Relaxed structures from a DFT study of one N2 molecule in amorphous Al2O3

They can include metastable forms, forms that only their symmetry keeps from distorting, and reference structures, such as a clean host or a free molecule. Many lattices were held, and may come from another functional. Learned potentials proposed many of the starting structures, and made any amorphous part.

A cell of the film with one added N2 (44 Al, 2 N and 66 O atoms), relaxed in r2SCAN+rVV10:
112
Lattice="10.6139 0.2019 -0.0812 0.2051 10.4397 0.0817 -0.0817 0.0798 10.5084" pbc="T T T"
O 9.297 0.978 0.042
O 2.892 6.351 0.079
O 5.25 1.378 0.181
O 0.654 4.641 0.334
Al 6.691 8.323 0.42
Al 4.888 3.065 0.521
O 6.267 4.065 0.503
Al 1.199 6.345 0.643
N 5.269 6.327 0.56
Al 0.117 1.621 0.815
O 7.025 10.047 0.771
O 1.845 2.25 0.942
O 8.749 5.153 0.894
Al 9.128 7.258 0.871
Al 0.648 9.026 0.933
Al 3.739 7.412 1.297
O 5.065 8.632 1.268
O 9.594 8.974 1.338
Al 8.659 10.433 1.288
O 3.373 0.191 1.559
O 1.92 7.96 1.644
Al 5.401 10.496 1.65
O 9.902 2.991 1.73
O 0.67 0.142 1.759
Al 7.248 4.675 1.778
O 10.515 6.569 1.847
O 7.536 7.508 1.798
Al 10.395 4.763 2.033
O 4.314 3.073 2.277
Al 2.531 2.99 2.444
O 8.591 0.813 2.716
O 7.14 3.147 2.658
Al 2.107 0.194 2.769
O 1.356 4.176 2.912
O 3.587 6.705 2.935
Al 8.786 2.599 3.033
O 5.881 0.774 3.101
O 7.004 5.57 3.342
Al 5.636 2.512 3.361
Al 2.038 7.548 3.371
Al 7.204 7.411 3.517
O 2.321 1.69 3.633
O 9.489 4.448 3.64
O 2.365 9.228 3.854
O 1.213 6.339 4.243
O 5.626 7.834 4.218
Al 7.719 0.482 4.252
O 7.634 9.1 4.265
Al 4.309 6.766 4.524
Al 8.261 5.225 4.604
O 8.289 2.192 4.675
Al 0.99 4.561 4.692
O 8.487 6.926 4.807
O 5.285 2.756 5.1
O 2.614 3.907 5.171
O 4.576 10.199 5.286
Al 1.957 2.107 5.351
O 0.345 2.867 5.422
Al 8.992 8.496 5.423
Al 6.025 9.131 5.4
O 4.903 5.507 5.533
O 3.006 7.582 5.524
O 9.283 10.382 5.518
O 0.185 8.329 5.593
Al 2.988 9.469 5.573
O 1.461 0.36 5.686
O 6.689 0.345 5.857
Al 9.317 2.841 5.904
Al 1.276 6.986 5.925
Al 5.082 1.217 6.032
Al 4.129 3.881 6.057
O 8.376 4.365 6.181
O 0.458 5.394 6.241
Al 0.258 9.985 6.287
O 3.348 1.956 6.494
O 5.56 8.111 6.845
O 8.213 8.706 7.058
Al 5.205 6.187 7.187
Al 8.39 10.581 7.182
O 9.148 1.775 7.252
O 3.114 9.55 7.384
O 4.447 4.561 7.707
O 5.097 0.986 7.801
O 6.927 6.145 7.751
O 1.223 7.231 7.776
Al 3.314 0.815 7.931
Al 8.086 4.844 7.858
Al 0.54 5.583 7.946
O 10.429 9.937 7.862
Al 7.312 7.836 8.28
Al 4.423 8.653 8.287
O 4.092 6.895 8.434
O 1.805 4.603 8.575
O 9.588 5.511 8.566
O 7.506 0.636 8.686
Al 0.788 8.604 8.822
Al 8.832 1.902 9.011
O 2.364 1.667 9.119
O 8.137 3.569 9.084
Al 3.389 5.317 9.081
O 6.077 8.847 9.161
Al 5.834 0.377 9.323
O 4.099 10.057 9.509
O 10.518 2.858 9.604
Al 1.756 3.265 9.83
O 7.996 7.644 9.927
Al 9.553 4.392 10.009
O 1.53 9.703 10.058
O 3.48 3.911 10.222
N 5.781 5.966 10.213
O 0.168 7.602 10.185
Al 2.643 0.424 10.398

A cell of the film (44 Al and 66 O atoms), relaxed in r2SCAN+rVV10:
110
Lattice="10.6139 0.2019 -0.0812 0.2051 10.4397 0.0817 -0.0817 0.0798 10.5084" pbc="T T T"
Al 2.473 0.083 0.019
O 9.041 1.102 0.105
O 5.684 1.917 0.204
O 2.788 5.998 0.188
Al 6.554 8.232 0.22
O 0.447 4.674 0.378
O 4.853 7.877 0.417
Al 10.632 1.821 0.626
Al 4.873 3.438 0.572
O 6.751 9.981 0.743
O 8.473 5.158 0.78
Al 1.113 6.321 0.758
Al 8.933 7.174 0.801
O 0.992 10.439 0.829
O 5.47 5.14 0.899
O 1.716 2.32 0.96
Al 0.408 8.831 1.03
Al 5.071 0.53 1.125
Al 4.195 6.445 1.149
Al 8.406 10.462 1.232
O 9.332 8.984 1.379
O 3.413 0.08 1.57
O 9.799 2.951 1.707
O 7.306 7.359 1.723
O 1.633 7.842 1.744
Al 7.004 5.114 1.822
O 10.248 6.529 1.865
Al 10.276 4.716 2.044
O 4.136 3.26 2.234
O 6.875 3.355 2.437
Al 2.396 2.896 2.469
O 8.219 0.896 2.648
O 5.292 0.907 2.923
Al 8.516 2.732 2.896
O 3.783 6.63 2.878
O 1.231 4.122 2.953
Al 3.557 0.177 3.345
Al 5.453 2.652 3.284
Al 2.306 7.623 3.282
O 9.239 4.42 3.535
O 6.885 5.692 3.517
Al 7.243 7.504 3.514
O 2.571 1.63 3.716
O 2.83 9.183 3.936
O 5.633 8.049 4.067
O 1.522 6.384 4.232
O 7.763 9.157 4.271
Al 7.956 0.504 4.352
Al 4.467 6.819 4.509
O 8.312 2.241 4.601
Al 8.217 5.277 4.643
Al 1.151 4.603 4.679
O 8.574 6.968 4.766
O 5.318 2.794 5.06
O 2.685 3.883 5.145
O 4.654 10.309 5.225
Al 2.035 2.06 5.396
O 0.411 2.833 5.409
Al 6.14 9.17 5.381
O 4.993 5.532 5.511
Al 9.129 8.476 5.454
O 0.314 8.31 5.635
O 9.464 10.406 5.559
O 3.207 7.545 5.738
O 1.659 0.266 5.8
O 6.77 0.38 5.841
Al 3.196 9.391 5.842
Al 9.361 2.868 5.853
Al 1.429 6.966 5.924
Al 4.186 3.946 6.019
Al 5.159 1.317 6.084
O 0.463 5.405 6.133
O 8.372 4.373 6.178
Al 0.428 9.944 6.388
O 3.41 1.993 6.567
O 5.894 7.961 6.643
O 8.368 8.736 7.076
O 9.141 1.796 7.224
Al 5.139 6.289 7.196
Al 8.465 10.583 7.178
O 4.355 4.635 7.639
O 3.56 9.632 7.591
O 5.238 1.245 7.839
O 1.276 7.068 7.782
Al 7.999 4.837 7.854
Al 0.488 5.466 7.864
O 6.822 6.089 7.88
O 10.72 9.912 7.981
Al 3.47 0.922 8.091
Al 7.166 7.881 8.095
O 1.706 4.465 8.547
O 9.539 5.464 8.509
O 4.087 6.891 8.543
O 7.602 0.567 8.668
Al 0.982 8.432 8.852
Al 8.782 1.943 8.998
Al 3.302 5.254 9.018
O 6.009 8.975 8.987
O 8.006 3.567 9.083
Al 5.936 0.421 9.227
O 2.173 1.428 9.165
Al 4.107 8.629 9.156
O 10.412 2.854 9.557
Al 1.746 3.104 9.769
O 7.887 7.663 9.827
O 2.383 8.988 9.774
O 4.397 10.51 9.895
O 3.483 3.731 10.003
Al 9.441 4.405 10.003
O 0.118 7.646 10.218

A cell of the film with one added N2 (44 Al, 2 N and 66 O atoms), relaxed in r2SCAN+rVV10:
112
Lattice="10.3617 -0.0377 0.2703 -0.0327 10.7038 -0.0019 0.276 0.0016 10.5799" pbc="T T T"
Al 4.901 2.106 0.466
Al 5.351 5.014 0.529
O 2.337 10.066 0.524
O 5.187 0.322 0.631
O 3.972 3.86 0.645
O 9.841 9.768 0.732
Al 1.881 7.45 0.792
Al 7.867 6.03 0.912
O 9.5 5.284 0.999
Al 4.558 7.946 0.99
O 1.943 5.832 1.522
O 6.772 4.606 1.575
O 4.943 6.353 1.602
O 7.498 0.46 1.715
Al 2.26 4.044 1.744
O 10.103 1.334 1.832
O 0.361 7.692 1.77
O 2.412 2.096 2.132
Al 0.213 5.864 2.111
O 5.388 2.367 2.223
O 2.978 8.287 2.202
Al 2.717 10.077 2.165
Al 5.934 10.473 2.235
O 7.604 7.078 2.325
O 5.483 8.706 2.395
Al 10.137 9.262 2.443
Al 8.562 1.32 2.696
O 0.602 4.17 2.717
Al 0.955 1.398 2.792
O 4.096 0.23 2.918
Al 6.64 3.454 2.86
O 1.132 10.318 2.92
Al 5.934 6.955 3.02
O 8.328 3.016 3.128
Al 3.863 2.21 3.153
O 3.402 4.02 3.284
O 8.958 8.911 3.706
Al 3.177 7.87 3.929
O 9.712 6.098 3.997
Al 8.283 7.272 4.014
O 6.334 10.629 4.047
Al 9.764 3.533 4.139
O 4.522 6.759 4.137
O 8.924 0.643 4.264
O 0.438 2.139 4.311
Al 3.466 5.334 4.397
O 7.015 6.002 4.357
O 2.114 6.532 4.449
O 6.068 3.554 4.557
Al 4.686 10.667 4.645
O 3.259 9.394 4.812
Al 7.872 9.955 4.789
O 4.129 1.717 4.851
Al 0.491 6.29 5.086
O 7.122 8.359 5.288
Al 7.133 4.678 5.446
O 8.732 3.875 5.608
Al 4.814 3.081 5.746
Al 9.962 0.883 5.755
O 3.827 4.581 5.947
O 0.838 10.419 6.001
O 0.627 4.825 6.067
O 10.308 7.645 6.133
Al 2.565 10.017 6.33
O 5.092 10.097 6.348
O 8.541 10.531 6.469
Al 5.98 8.49 6.655
O 6.189 4.797 6.922
N 8.487 6.24 6.855
Al 0.335 8.944 6.902
O 2.993 0.829 7.144
O 10.371 2.062 7.149
O 5.329 2.325 7.237
Al 9.526 3.662 7.256
O 4.88 7.294 7.285
Al 4.489 5.587 7.374
O 2.087 8.749 7.452
Al 4.876 0.639 7.642
Al 1.526 4.816 7.58
Al 1.546 1.746 7.707
O 2.707 6.036 7.936
N 8.234 6.504 7.905
O 2.315 3.306 8.034
O 7.996 3.203 8.107
O 7.09 8.661 8.072
Al 8.143 10.176 8.159
Al 6.194 3.566 8.273
O 6.505 0.363 8.52
O 9.679 9.107 8.545
O 10.348 4.524 8.731
Al 2.722 7.637 8.715
O 4.664 4.489 8.825
O 4.134 10.15 8.88
O 1.253 0.897 9.262
O 8.758 0.541 9.468
Al 8.049 2.15 9.545
Al 7.154 7.502 9.454
Al 3.278 3.55 9.597
Al 2.891 0.346 9.758
O 3.83 1.854 9.821
O 1.238 7.641 9.769
Al 5.668 10.1 9.76
O 6.438 2.796 9.981
O 6.796 5.862 10.052
Al 10.054 8.435 10.154
O 3.623 7.545 10.284
O 8.652 7.442 10.386
O 6.041 8.527 10.377
O 9.47 2.61 10.476
Al 10.442 4.057 10.472
O 1.782 3.787 10.594
Al 10.123 0.798 10.662

A cell of the film with one added N2 (44 Al, 2 N and 66 O atoms), relaxed in r2SCAN+rVV10:
112
Lattice="10.3617 -0.0377 0.2703 -0.0327 10.7038 -0.0019 0.276 0.0016 10.5799" pbc="T T T"
Al 4.678 2.265 0.492
Al 5.411 4.953 0.547
O 2.463 10.023 0.485
O 5.331 0.595 0.566
O 3.892 3.97 0.634
Al 1.818 7.479 0.672
O 9.983 9.859 0.729
Al 4.394 7.768 0.8
O 9.484 5.332 0.906
Al 7.844 6.048 0.968
O 1.9 5.889 1.406
O 5.04 6.385 1.58
Al 2.218 4.131 1.664
O 6.783 4.574 1.654
O 0.331 7.722 1.688
N 7.861 9.153 1.687
O 10.136 1.441 1.812
N 6.931 9.756 1.781
O 7.362 1.687 1.988
O 2.459 2.014 2.026
O 3.106 8.22 2.041
Al 0.197 5.89 2.061
Al 2.798 10.014 2.155
Al 5.905 0.651 2.321
O 5.161 2.421 2.297
O 7.537 6.995 2.452
Al 10.191 9.279 2.467
O 0.629 4.223 2.648
Al 1.022 1.397 2.762
O 4.251 0.048 2.859
Al 8.813 1.755 2.894
Al 6.785 3.289 2.851
O 1.196 10.325 2.861
Al 5.891 6.653 3.248
Al 3.675 2.356 3.256
O 3.138 4.038 3.272
O 8.538 3.378 3.468
O 5.247 8.356 3.513
Al 3.519 7.714 3.808
O 9.093 8.891 3.81
O 6.487 0.067 4.008
O 9.739 6.12 3.991
O 4.419 6.198 4.141
Al 8.274 7.295 4.141
O 9.016 0.642 4.205
O 0.501 2.171 4.288
O 2.089 6.763 4.329
Al 10.07 3.826 4.41
Al 4.925 9.92 4.379
O 6.168 3.428 4.582
Al 3.041 5.191 4.552
O 7.064 6.014 4.572
O 3.201 9.267 4.689
O 3.922 1.781 4.837
Al 7.931 10.014 4.81
Al 0.538 6.463 5.023
O 7.285 8.41 5.358
Al 7.208 4.575 5.492
O 1.085 4.795 5.522
Al 9.998 0.878 5.72
Al 4.805 2.985 5.695
O 8.894 4.064 5.891
O 0.765 10.305 5.878
O 3.792 4.448 5.997
Al 2.51 9.948 6.135
O 5.166 9.897 6.236
O 10.126 7.412 6.415
O 8.524 10.637 6.484
Al 6.108 8.37 6.686
Al 0.279 8.885 6.896
O 6.247 4.722 6.964
O 2.957 0.696 7.056
O 10.371 2 7.146
O 5.281 2.225 7.216
Al 1.564 4.703 7.262
Al 4.522 5.523 7.292
O 4.944 7.215 7.262
O 2.056 8.704 7.333
Al 4.878 0.49 7.461
Al 9.34 3.435 7.479
Al 1.581 1.666 7.644
O 2.643 5.976 7.766
O 2.271 3.245 7.947
O 7.202 8.554 8.108
O 7.853 2.958 8.219
Al 8.132 10.224 8.196
Al 6.095 3.472 8.266
O 6.487 0.267 8.449
O 10.364 4.52 8.489
Al 2.616 7.546 8.562
O 9.715 9.289 8.565
O 4.602 4.46 8.763
O 4.137 10.206 8.855
O 1.24 0.888 9.225
Al 3.194 3.596 9.498
Al 7.094 7.551 9.535
Al 2.874 0.351 9.729
O 8.579 0.513 9.736
O 1.175 7.666 9.67
O 3.703 1.914 9.841
Al 7.907 2.157 9.815
Al 5.618 10.21 9.8
O 6.317 2.973 10.096
O 6.827 5.889 10.082
O 3.547 7.408 10.097
Al 10.04 8.524 10.139
Al 10.442 4.162 10.319
O 9.51 2.682 10.354
O 8.621 7.526 10.408
O 1.739 3.859 10.501
O 5.934 8.601 10.464
Al 10.163 0.875 10.647

A cell of the film with one added N2 (44 Al, 2 N and 66 O atoms), relaxed in r2SCAN+rVV10:
112
Lattice="10.3617 -0.0377 0.2703 -0.0327 10.7038 -0.0019 0.276 0.0016 10.5799" pbc="T T T"
Al 5.41 4.939 0.323
Al 4.946 2.084 0.465
O 5.259 0.321 0.578
O 4.021 3.783 0.662
O 9.792 9.727 0.745
O 2.328 10.163 0.735
Al 7.959 5.889 0.777
Al 1.914 7.458 0.778
O 9.582 5.204 0.978
Al 4.585 7.965 0.984
O 5.132 6.36 1.297
O 6.795 4.523 1.498
O 1.992 5.803 1.49
O 7.532 0.434 1.733
O 10.045 1.346 1.843
Al 2.276 3.985 1.754
O 0.355 7.667 1.772
O 2.388 2.041 2.115
Al 0.289 5.814 2.071
O 5.418 2.345 2.235
O 7.684 6.918 2.195
O 2.996 8.236 2.18
Al 5.957 10.466 2.233
O 5.54 8.65 2.426
Al 2.676 10.002 2.402
Al 10.081 9.244 2.462
O 0.625 4.127 2.697
Al 8.538 1.307 2.765
Al 0.912 1.391 2.783
Al 5.984 6.848 2.827
O 4.155 0.248 2.852
Al 6.635 3.457 2.864
O 1.011 10.308 2.971
Al 3.86 2.144 3.116
O 8.311 3.013 3.2
O 3.345 3.894 3.311
O 4.422 6.417 3.612
O 8.843 8.849 3.732
Al 8.425 7.154 3.784
Al 3.226 7.761 3.869
O 9.792 6.027 3.965
O 6.362 0.004 4.052
Al 9.769 3.575 4.151
O 8.934 0.587 4.294
O 0.399 2.153 4.314
Al 3.397 5.218 4.383
O 7.037 6.24 4.412
O 2.113 6.496 4.481
O 3.107 9.475 4.493
O 6.091 3.703 4.582
Al 4.671 10.667 4.601
O 4.156 1.73 4.832
Al 7.82 9.983 4.893
Al 0.491 6.266 5.137
Al 7.126 4.857 5.488
N 4.345 7.541 5.504
O 8.756 4.106 5.629
Al 4.819 3.097 5.729
O 6.844 8.765 5.655
Al 10.009 0.854 5.774
N 5.328 7.17 5.902
O 0.864 10.348 5.923
O 3.919 4.643 5.985
O 0.723 4.787 6.076
Al 2.644 10.052 6.226
O 10.184 7.509 6.27
O 4.6 10.131 6.348
O 8.602 10.595 6.535
Al 0.452 8.865 6.867
O 6.271 4.969 7.032
O 2.851 0.907 7.147
O 10.377 2.092 7.164
Al 9.586 3.736 7.243
Al 5.987 8.884 7.166
O 5.332 2.356 7.258
O 2.216 8.686 7.284
Al 1.611 4.876 7.6
Al 4.59 5.724 7.57
Al 4.61 0.711 7.686
Al 1.497 1.808 7.803
O 2.813 6.084 7.957
O 8.039 3.222 8.062
O 2.365 3.351 8.08
O 4.894 7.544 8.054
O 7.468 8.437 8.127
Al 8.328 10.027 8.172
O 6.232 10.549 8.209
Al 6.263 3.61 8.254
O 9.925 9.227 8.575
O 10.412 4.545 8.731
Al 2.986 7.778 8.679
O 4.768 4.543 8.966
O 3.93 10.131 8.966
O 1.196 0.948 9.36
O 8.58 0.513 9.484
Al 8.107 2.196 9.499
Al 7.209 7.449 9.509
Al 3.326 3.532 9.625
O 1.365 7.71 9.731
O 3.88 1.818 9.754
Al 5.534 10.029 9.756
Al 2.794 0.378 9.931
O 6.462 2.731 9.911
O 7 5.718 9.901
Al 10.147 8.403 10.132
O 8.778 7.343 10.314
O 3.652 7.641 10.345
O 9.506 2.589 10.43
Al 10.519 4.006 10.444
O 6.12 8.541 10.395
O 1.833 3.73 10.61
Al 10.021 0.753 10.707

A cell of the film with one added N2 (44 Al, 2 N and 66 O atoms), relaxed in r2SCAN+rVV10:
112
Lattice="10.3617 -0.0377 0.2703 -0.0327 10.7038 -0.0019 0.276 0.0016 10.5799" pbc="T T T"
Al 4.861 2.122 0.435
Al 5.297 5.034 0.525
O 2.289 10.075 0.49
O 5.135 0.339 0.601
O 3.925 3.878 0.62
O 9.788 9.782 0.698
Al 1.824 7.467 0.759
Al 7.811 6.055 0.884
O 9.448 5.308 0.951
Al 4.496 7.962 0.972
O 1.892 5.85 1.492
O 6.721 4.63 1.563
O 4.886 6.373 1.595
O 7.447 0.471 1.68
Al 2.211 4.06 1.712
O 0.307 7.708 1.736
O 10.054 1.347 1.798
O 2.362 2.113 2.097
Al 0.16 5.878 2.072
Al 2.668 10.095 2.132
O 5.337 2.383 2.193
O 2.927 8.304 2.174
Al 5.882 10.49 2.204
O 7.562 7.094 2.309
O 5.431 8.723 2.379
Al 10.087 9.279 2.41
Al 8.512 1.332 2.659
O 0.547 4.178 2.667
Al 0.906 1.413 2.757
Al 6.591 3.463 2.831
O 4.043 0.247 2.889
O 1.083 10.334 2.885
Al 5.892 6.98 3.004
Al 3.809 2.226 3.121
O 8.278 3.027 3.093
O 3.345 4.039 3.26
O 8.92 8.931 3.686
Al 3.141 7.891 3.9
O 9.674 6.107 3.961
Al 8.249 7.294 4.007
O 6.283 10.655 4.012
Al 9.718 3.546 4.098
O 4.479 6.774 4.12
O 8.874 0.66 4.228
O 0.39 2.152 4.275
Al 3.411 5.356 4.373
O 6.99 6.03 4.365
O 2.065 6.569 4.432
O 6.013 3.57 4.525
Al 4.669 -0.017 4.622
O 4.071 1.735 4.819
O 3.217 9.411 4.789
Al 7.817 9.981 4.759
Al 0.444 6.282 5.059
O 7.079 8.386 5.262
Al 7.081 4.678 5.415
O 8.691 3.902 5.562
Al 9.91 0.896 5.72
Al 4.752 3.096 5.711
O 3.787 4.606 5.921
O 0.758 10.389 5.937
O 0.64 4.796 5.999
O 10.167 7.583 6.143
Al 2.481 10.019 6.29
O 5.066 10.125 6.317
O 8.476 10.567 6.436
Al 5.943 8.519 6.629
O 6.162 4.821 6.902
Al 0.253 8.92 6.852
O 2.925 0.826 7.099
O 10.33 2.073 7.112
O 5.271 2.347 7.201
Al 9.491 3.693 7.211
Al 4.46 5.608 7.35
N 8.722 5.939 7.294
O 4.858 7.312 7.269
O 2.013 8.733 7.399
Al 1.521 4.805 7.52
Al 4.824 0.658 7.607
Al 1.499 1.763 7.681
O 2.673 6.046 7.902
O 2.303 3.304 7.996
N 8.061 6.499 7.984
O 7.959 3.217 8.071
O 7.014 8.735 8.065
Al 8.089 10.217 8.128
Al 6.149 3.575 8.242
O 6.452 0.425 8.505
O 9.622 9.133 8.506
O 10.355 4.505 8.69
Al 2.66 7.645 8.683
O 4.625 4.503 8.794
O 4.085 10.167 8.842
O 1.21 0.917 9.237
O 8.715 0.563 9.44
Al 7.064 7.538 9.421
Al 8.004 2.171 9.513
Al 3.242 3.565 9.567
Al 2.848 0.363 9.731
O 1.178 7.656 9.735
Al 5.622 10.124 9.724
O 3.789 1.869 9.793
O 6.398 2.825 9.957
O 6.727 5.897 10.055
Al 9.995 8.458 10.111
O 8.587 7.461 10.333
O 3.565 7.556 10.255
O 9.424 2.632 10.447
Al 10.405 4.071 10.437
O 5.973 8.554 10.365
Al 10.077 0.816 10.63
O 1.743 3.802 10.56

A cell of the film with one added N2 (44 Al, 2 N and 66 O atoms), relaxed in r2SCAN+rVV10:
112
Lattice="10.4265 -0.0272 -0.0919 -0.0272 10.315 0.1834 -0.0919 0.1834 10.7896" pbc="T T T"
Al 0.577 5.843 0.13
O 0.593 2.125 0.197
O 4.785 5.807 0.153
Al 2.794 9.787 0.225
O 4.372 0.364 0.431
O 9.098 9.277 0.434
Al 10.089 0.542 0.65
O 8.755 1.767 0.717
O 2.139 5.567 0.948
Al 9.804 3.285 1.022
O 1.127 9.775 0.967
Al 7.021 4.552 1.137
Al 0.076 8.216 1.073
O 9.675 6.564 1.192
Al 7.341 9.248 1.21
Al 2.07 2.689 1.311
O 5.703 8.498 1.324
O 6.086 3.062 1.505
O 8.417 3.872 1.924
Al 7.582 2.137 1.996
O 6.919 0.358 2.104
O 6.875 5.973 2.146
O 0.699 3.515 2.277
Al 4.929 10.067 2.325
O 2.059 1.274 2.402
O 3.22 9.199 2.358
O 10.022 0.15 2.513
O 3.274 3.736 2.508
Al 2.779 5.424 2.53
Al 8.467 6.768 2.455
Al 4.832 3.004 2.73
O 8.114 8.489 2.664
O 0.813 8.08 2.828
Al 1.36 9.872 2.841
O 4.103 6.51 2.993
O 4.513 1.327 3.117
Al 5.681 5.899 3.464
Al 8.379 10.264 3.457
O 8.218 1.849 3.641
Al 3.682 8.125 3.699
O 1.577 5.507 3.823
O 5.565 4.138 3.898
O 9.322 6.279 3.925
Al 2.88 1.247 3.988
Al 1.118 3.766 3.995
O 5.17 9.037 3.972
Al 0.556 6.938 4.167
O 6.694 6.85 4.534
O 2.023 9.998 4.569
O 2.308 2.685 4.869
Al 8.705 2.986 4.94
O 7.732 9.761 5.044
O 10.326 3.522 5.08
Al 6.441 8.529 5.082
Al 8.185 6.141 5.239
O 2.948 7.525 5.196
O 7.72 4.465 5.338
N 4.542 1.009 5.472
Al 5.959 4.315 5.672
O 0.485 7.737 5.735
N 5.605 0.922 5.786
O 4.808 5.545 5.916
Al 1.925 8.852 6.003
O 8.319 1.993 6.298
Al 8.313 0.253 6.351
Al 3.311 6.182 6.422
O 8.321 7.397 6.397
Al 1.811 2.803 6.667
O 2.076 4.907 6.658
O 5.943 8.409 6.785
O 1.445 1.035 6.944
O 3.283 9.568 6.889
O 5.992 3.181 6.965
O 9.729 9.747 6.966
Al 9.837 7.889 7.24
O 3.399 2.381 7.546
Al 3.076 0.638 7.825
Al 7.292 2.242 7.849
Al 7.156 7.539 7.828
O 7.458 0.426 7.892
O 3.389 7.235 7.893
Al 4.537 8.659 7.863
Al 0.932 5.041 7.983
O 7.058 5.767 8.025
O 9.849 5.923 7.978
O 1.063 8.512 8.007
O 0.757 3.301 8.119
Al 4.753 3.18 8.248
Al 0.568 10.305 8.28
O 8.531 3.232 8.694
O 8.501 8.281 8.721
O 4.599 10.242 8.736
O 4.425 4.744 8.877
Al 8.501 5.022 8.977
O 2.071 0.228 9.247
O 9.823 0.733 9.171
O 5.906 2.263 9.213
Al 10.132 2.558 9.237
Al 2.072 7.607 9.2
O 5.7 7.636 9.219
O 1.829 5.755 9.349
Al 5.786 5.768 9.363
Al 8.302 9.901 9.433
Al 5.439 0.719 9.874
O 9.896 4.592 10.347
Al 3.234 4.988 10.342
O 7.211 5.176 10.3
O 0.705 7.703 10.41
O 3.249 8.357 10.387
O 6.864 10.171 10.442
O 2.973 3.338 10.747
Al 4.832 7.757 10.863

A cell of the film with one added N2 (44 Al, 2 N and 66 O atoms), relaxed in r2SCAN+rVV10:
112
Lattice="10.4265 -0.0272 -0.0919 -0.0272 10.315 0.1834 -0.0919 0.1834 10.7896" pbc="T T T"
Al 0.577 5.833 0.121
O 0.59 2.133 0.216
O 4.795 5.78 0.173
Al 2.849 9.77 0.269
O 9.081 9.231 0.382
O 4.414 0.42 0.452
Al 10.054 0.529 0.546
O 8.727 1.785 0.679
O 1.122 9.77 0.909
Al 9.792 3.274 1.047
O 2.126 5.555 0.951
Al 0.071 8.218 1.041
Al 6.985 4.553 1.149
O 9.691 6.56 1.188
Al 7.352 9.254 1.188
Al 2.051 2.697 1.331
O 5.723 8.498 1.308
O 6.049 3.063 1.546
O 8.396 3.881 1.918
Al 7.56 2.133 1.973
O 6.899 0.357 2.096
O 6.869 6.003 2.128
O 3.219 9.231 2.221
O 0.684 3.498 2.312
Al 4.954 10.082 2.333
O 9.983 0.11 2.369
O 2.058 1.272 2.437
Al 8.466 6.78 2.431
O 3.243 3.748 2.542
Al 2.766 5.456 2.538
O 8.115 8.498 2.658
Al 1.371 9.868 2.745
Al 4.81 3.021 2.799
O 0.853 8.075 2.815
O 4.038 6.6 2.987
O 4.544 1.346 3.298
Al 5.636 6 3.408
Al 8.355 10.257 3.467
O 8.198 1.869 3.611
Al 3.521 8.251 3.718
O 1.562 5.524 3.834
O 5.517 4.248 3.878
O 9.296 6.313 3.92
O 5.076 9.062 3.946
Al 2.891 1.233 4.003
Al 1.171 3.773 4.018
Al 0.534 6.953 4.169
O 6.63 6.894 4.54
O 2.247 9.818 4.475
N 9.995 0.398 4.778
N 0.468 1.076 4.818
O 2.416 2.712 4.92
Al 8.691 3.01 4.918
O 7.571 9.788 5.046
O 10.329 3.531 5.058
Al 6.304 8.569 5.085
Al 8.13 6.176 5.212
O 2.979 7.464 5.246
O 7.71 4.482 5.312
Al 5.952 4.294 5.635
O 0.482 7.794 5.723
O 4.844 5.494 6.067
Al 2.007 8.767 6.082
Al 8.289 0.222 6.325
O 8.331 1.973 6.265
O 8.335 7.382 6.406
Al 3.343 6.152 6.467
Al 1.877 2.826 6.715
O 2.089 4.888 6.68
O 5.932 8.381 6.801
O 3.366 9.629 6.84
O 5.981 3.072 6.856
O 1.46 1.038 6.99
O 9.672 9.725 7.127
Al 9.836 7.862 7.277
O 3.426 2.369 7.563
Al 3.123 0.635 7.835
Al 7.298 2.227 7.803
Al 7.148 7.502 7.817
O 7.426 0.413 7.858
O 3.388 7.267 7.895
Al 4.559 8.678 7.88
Al 0.94 5.038 8.001
O 7.063 5.734 8.028
O 9.87 5.935 7.998
O 1.116 8.514 7.977
O 0.774 3.299 8.14
Al 4.798 3.19 8.184
Al 0.594 10.306 8.342
O 8.535 3.235 8.65
O 8.469 8.225 8.748
O 4.616 10.238 8.776
O 4.433 4.722 8.884
Al 8.495 5.013 8.98
O 9.825 0.746 9.227
O 5.937 2.292 9.18
Al 2.094 7.606 9.212
O 5.7 7.608 9.227
O 2.113 0.206 9.261
Al 10.123 2.598 9.262
O 1.853 5.749 9.352
Al 5.792 5.748 9.368
Al 8.284 9.876 9.39
Al 5.461 0.764 9.881
O 9.898 4.57 10.34
O 7.211 5.155 10.309
Al 3.244 4.965 10.353
O 0.699 7.691 10.38
O 3.267 8.338 10.395
O 6.882 10.208 10.432
O 2.967 3.327 10.779
Al 4.846 7.735 10.872
